Relaxed surfaces of Sc5Al4GaZnO16 (C2/m)

Miller indices refer to the conventional cell with roughly a = 62.9 Å, b = 3.2 Å, c = 5.6 Å, beta = 91.4°. A slab's termination, or an adsorbate's site, needn't be the most stable one. Unless it was free, the lattice is the bulk crystal's, which may come from another functional.

A (100) slab (8 Al, 2 Ga, 32 O, 10 Sc and 2 Zn atoms), relaxed in r2SCAN:
54
Lattice="3.2366 0 0 0 5.6162 0 0 0 44.4829" pbc="T T F"
O 0 0.961 7.44
O 1.618 3.915 7.558
Zn 1.618 1.934 7.88
Ga 0 4.818 7.905
O 0 4.788 9.803
O 1.618 1.932 9.924
Sc 1.618 3.819 10.794
Sc 0 1.034 10.977
O 1.618 0.007 11.877
O 0 2.972 11.888
O 0 1.03 13.602
Al 1.618 0.103 13.734
Al 0 2.893 13.725
O 1.618 3.845 13.856
O 1.618 0.17 15.587
O 0 2.8 15.555
Sc 1.618 3.827 16.382
Sc 0 1.033 16.756
O 1.618 2.064 17.583
O 0 4.681 17.55
O 0 1.011 19.257
Al 1.618 1.949 19.423
Al 0 4.76 19.388
O 1.618 3.819 19.554
O 0 4.875 21.226
O 1.618 1.871 21.262
Sc 1.618 3.842 22.045
Sc 0 1.014 22.438
O 0 2.986 23.22
O 1.618 5.598 23.257
O 0 1.038 24.929
Al 1.618 0.097 25.095
Al 0 2.907 25.06
O 1.618 3.845 25.226
O 1.618 0.175 26.932
O 0 2.793 26.9
Sc 1.618 3.823 27.727
Sc 0 1.029 28.101
O 1.618 2.056 28.928
O 0 4.686 28.896
O 0 1.012 30.627
Al 0 4.753 30.749
Al 1.618 1.964 30.758
O 1.618 3.826 30.881
O 1.618 1.885 32.595
O 0 4.849 32.605
Sc 1.618 3.822 33.505
Sc 0 1.037 33.689
O 0 2.925 34.559
O 1.618 0.068 34.68
Ga 1.618 0.039 36.578
Zn 0 2.923 36.602
O 0 0.941 36.925
O 1.618 3.896 37.042

A (11-1) slab (32 Al, 8 Ga, 128 O, 40 Sc and 8 Zn atoms), relaxed in r2SCAN with the first 84 atoms held:
216
Lattice="6.482 0 0 -1.4662 31.3382 0 0 0 25.9588" pbc="T T F"
O 0.831 3.485 11.01
Ga 4.104 1.34 11.098
Zn 0.813 1.528 11.063
O 4.193 3.287 11.086
O -0.71 30.223 11.116
O 2.577 30.545 11.132
Sc 2.51 26.925 11.212
Sc -0.737 27.26 11.198
O -0.741 24.105 11.298
O 2.5 24.42 11.288
Sc 2.502 21.231 11.394
Sc -0.721 21.627 11.391
O -0.717 18.445 11.497
O 2.524 18.745 11.488
Sc 2.522 15.563 11.59
Sc -0.738 15.958 11.566
O 5.741 12.776 11.669
O 2.501 13.076 11.659
Sc 2.505 9.894 11.765
Sc 5.763 10.291 11.762
Sc 5.756 4.597 11.944
O 5.766 7.101 11.868
O 2.525 7.416 11.858
O 5.689 0.976 12.024
O 2.494 1.298 12.04
Sc 2.52 4.261 11.958
O 0.952 28.036 12.146
O 4.073 28.234 12.071
Zn 0.971 29.993 12.093
Ga 4.161 30.181 12.058
O 0.8 20.441 12.307
O 4.042 16.805 12.426
Al 0.902 18.606 12.426
Al 4.143 18.645 12.424
O 4.212 20.484 12.404
O 0.972 16.77 12.525
O 0.799 9.108 12.676
O 4.03 5.459 12.79
Al 0.902 7.277 12.795
Al 4.144 7.302 12.795
O 4.215 9.144 12.776
O 0.986 5.446 12.903
O -0.818 26.166 13.055
O 2.434 22.469 13.183
Al -0.734 24.335 13.163
Al 2.506 24.311 13.164
O 2.62 26.154 13.169
O -0.631 22.505 13.283
O 5.678 14.843 13.433
Al 2.506 12.968 13.534
Al 5.747 13.007 13.533
O 2.608 14.808 13.533
O 2.437 11.129 13.555
O 5.85 11.171 13.652
O 5.697 3.577 13.812
Ga 2.488 1.431 13.901
Zn 5.679 1.62 13.866
O 2.577 3.379 13.888
O 4.156 30.315 13.919
O 0.961 30.637 13.935
Sc 0.894 27.016 14.015
Sc 4.129 27.351 14.001
O 4.125 24.196 14.101
O 0.884 24.512 14.091
Sc 0.886 21.322 14.196
Sc 4.145 21.719 14.194
O 4.149 18.536 14.3
O 0.908 18.837 14.29
Sc 0.906 15.655 14.393
Sc 4.128 16.05 14.369
O 4.125 12.867 14.471
O 0.885 13.168 14.462
Sc 0.889 9.985 14.568
Sc 4.147 10.382 14.565
Sc 4.14 4.688 14.747
O 4.15 7.192 14.671
O 0.909 7.508 14.66
O 4.073 1.067 14.826
O 0.878 1.39 14.842
Sc 0.904 4.353 14.761
O -0.664 28.128 14.949
O 2.457 28.325 14.873
Zn -0.646 30.084 14.896
Ga 2.545 30.273 14.861
O -0.649 25.886 7.487
O 2.407 25.881 7.474
O -0.835 22.401 7.612
O 2.595 22.405 7.576
O -0.644 14.54 7.835
Al -0.743 24.154 7.836
Al 2.496 24.15 7.821
O 2.598 11.078 7.945
O 2.414 14.557 7.864
O 5.657 11.063 7.978
O 2.473 3.672 8.12
Al 2.503 12.822 8.197
Al 5.744 12.817 8.199
O 5.898 3.051 8.339
O 0.861 29.529 8.301
Zn 2.304 1.88 8.438
Sc 0.876 27.231 8.385
O 4.186 30.649 8.388
Ga 5.752 1.213 8.532
Sc 4.121 26.63 8.484
Sc 4.131 21.132 8.604
Sc 0.904 21.702 8.63
O 0.878 24.006 8.657
O 4.111 24.35 8.655
Sc 4.148 15.313 8.839
Sc 0.893 15.879 8.777
O 0.903 18.161 8.848
O 4.144 18.858 8.825
Sc 4.138 9.809 8.972
Sc 0.91 10.376 9.002
O 0.881 12.678 9.032
O 4.121 13.01 9.02
O 1.002 0.822 9.213
O 4.002 1.331 9.231
Sc 4.209 4.022 9.188
Sc 0.969 4.657 9.198
O 0.919 6.853 9.247
O 4.154 7.552 9.192
O -0.954 28.019 9.234
Zn 2.548 29.872 9.164
Ga -0.689 29.992 9.174
O 2.638 27.85 9.312
O 2.335 20.427 9.44
O 5.578 16.635 9.565
Al 2.525 18.514 9.562
Al -0.717 18.553 9.56
O -0.572 20.475 9.55
O 2.67 16.596 9.679
O 2.343 9.107 9.814
O 5.573 5.329 9.92
Al 5.767 7.239 9.94
O 5.919 9.15 9.927
Al 2.546 7.209 9.953
O 2.706 5.326 10.137
O 0.791 26.105 10.242
O 4.048 22.351 10.381
O 4.24 26.026 10.447
O 0.998 22.444 10.545
Al 4.118 24.195 10.467
Al 0.88 24.275 10.456
O 0.81 14.776 10.629
O 4.052 11.018 10.753
Al 0.88 12.94 10.83
Al 4.121 12.862 10.831
O 4.238 14.694 10.799
O 0.999 11.112 10.919
O -0.831 20.501 15.04
Al -0.713 18.673 15.129
Al 2.528 18.751 15.127
O 2.411 16.919 15.16
O 2.598 20.595 15.206
O -0.642 16.837 15.33
O 5.651 9.169 15.414
O 2.409 5.587 15.512
Al 5.77 7.338 15.503
Al 2.532 7.418 15.492
O 2.602 9.262 15.578
O 5.859 5.508 15.716
O 3.944 26.287 15.822
O 0.73 22.463 16.032
Al 0.883 24.374 16.019
Al 4.104 24.404 16.006
O 1.076 26.284 16.039
O 4.307 22.505 16.144
O 3.979 15.017 16.28
O 0.739 11.138 16.408
Al 0.884 13.06 16.398
Al 4.125 13.099 16.397
O 1.072 14.977 16.393
O 4.315 11.186 16.519
O 4.012 3.763 16.647
O 1.121 3.594 16.724
O -0.751 24.759 16.712
O 2.647 30.282 16.727
O -0.834 30.791 16.746
Ga 0.857 1.621 16.785
Zn 4.102 1.74 16.795
O 2.496 24.06 16.767
Sc -0.801 26.956 16.76
Sc 2.44 27.591 16.771
O 2.529 18.602 16.939
O -0.713 18.935 16.927
Sc -0.743 21.237 16.957
Sc 2.511 21.804 16.986
O 2.506 12.755 17.134
O 5.747 13.452 17.111
Sc 2.502 16.3 17.12
Sc -0.725 15.733 17.182
O 2.538 7.263 17.304
O 5.772 7.607 17.302
Sc 5.746 9.911 17.329
Sc 2.519 10.48 17.355
Ga 0.898 30.4 17.427
Sc 2.529 4.983 17.475
Zn 4.345 29.733 17.521
O 2.464 0.964 17.571
Sc 5.774 4.382 17.574
O 0.752 28.562 17.62
O 5.789 2.084 17.658
Al 0.906 18.796 17.76
Al 4.147 18.79 17.761
O 4.177 27.941 17.839
O 0.992 20.55 17.981
O 4.052 20.534 18.013
Al 0.911 7.459 18.122
Al 4.154 7.463 18.138
O 0.812 17.072 18.124
O 4.236 17.056 18.095
O 1.003 9.212 18.347
O 4.054 9.208 18.383
O 0.817 5.727 18.472
O 4.243 5.732 18.485

A (001) slab (16 Al, 4 Ga, 64 O, 20 Sc and 4 Zn atoms), relaxed in r2SCAN:
108
Lattice="3.2366 0 0 1.6183 31.3307 0 0 0 25.7356" pbc="T T F"
O 1.618 22.695 7.521
O 1.618 11.35 7.662
O 1.618 26.142 7.672
O 1.618 14.804 7.809
O 1.618 3.731 7.94
Al 1.618 24.417 7.952
Al 1.618 13.08 8.09
O 3.237 29.751 8.237
Zn 1.618 1.927 8.329
O 3.237 18.377 8.645
Sc 3.237 21.854 8.58
Sc 3.237 27.278 8.585
Sc 3.237 10.51 8.716
Sc 3.237 15.978 8.719
Sc 3.237 4.738 8.83
O 3.237 7.016 8.798
O 3.237 24.212 8.78
O 3.237 0.973 8.909
O 3.237 12.855 8.919
Ga 1.618 30.062 9.07
O 1.618 20.592 9.296
O 1.618 9.234 9.434
Al 1.618 18.665 9.38
Al 1.618 7.32 9.551
O 1.618 28.129 9.558
O 1.618 16.76 9.702
O 1.618 5.444 9.937
O 3.237 26.171 10.36
O 3.237 14.808 10.497
O 3.237 3.274 10.59
O 3.237 22.487 10.56
Al 3.237 24.339 10.615
O 3.237 11.122 10.7
Al 3.237 12.971 10.75
Ga 3.237 1.321 10.832
O 1.618 30.622 10.906
O 1.618 18.886 11.311
Sc 1.618 21.276 11.385
Sc 1.618 27.054 11.376
O 1.618 7.565 11.467
Sc 1.618 9.913 11.529
Sc 1.618 15.676 11.47
O 1.618 24.516 11.482
Sc 1.618 4.263 11.576
O 1.618 13.144 11.611
O 1.618 1.303 11.8
Zn 3.237 30.114 11.944
Al 3.237 18.691 12.235
O 3.237 28.173 12.181
O 3.237 16.857 12.269
O 3.237 5.48 12.369
Al 3.237 7.324 12.374
O 3.237 20.53 12.437
O 3.237 9.177 12.592
O 1.618 22.562 13.144
O 1.618 11.21 13.299
Al 1.618 24.415 13.362
O 1.618 26.259 13.367
Al 1.618 13.048 13.5
O 1.618 14.882 13.466
O 1.618 3.566 13.555
Zn 1.618 1.625 13.792
O 3.237 30.436 13.935
O 3.237 18.595 14.124
Sc 3.237 21.827 14.206
Sc 3.237 27.476 14.159
O 3.237 7.223 14.254
Sc 3.237 16.063 14.266
O 3.237 24.174 14.269
Sc 3.237 4.685 14.359
Sc 3.237 10.463 14.351
O 3.237 12.853 14.425
O 3.237 1.117 14.83
Ga 1.618 30.418 14.903
Al 1.618 18.768 14.986
O 1.618 20.618 15.035
Al 1.618 7.4 15.12
O 1.618 28.466 15.145
O 1.618 9.252 15.176
O 1.618 16.931 15.238
O 1.618 5.568 15.376
O 3.237 26.295 15.799
O 3.237 14.979 16.034
O 3.237 3.61 16.178
Al 3.237 24.419 16.185
O 3.237 22.505 16.302
O 3.237 11.147 16.439
Al 3.237 13.074 16.356
Ga 3.237 1.677 16.666
O 1.618 18.884 16.817
O 1.618 30.766 16.827
O 1.618 24.723 16.938
Sc 1.618 27.002 16.906
O 1.618 7.527 16.955
Sc 1.618 15.761 17.017
Sc 1.618 21.229 17.02
O 1.618 13.363 17.09
Sc 1.618 4.461 17.151
Sc 1.618 9.885 17.155
Zn 3.237 29.812 17.406
O 1.618 1.989 17.499
Al 3.237 18.659 17.645
Al 3.237 7.322 17.784
O 3.237 28.008 17.795
O 3.237 16.935 17.926
O 3.237 5.597 18.064
O 3.237 20.389 18.074
O 3.237 9.044 18.215
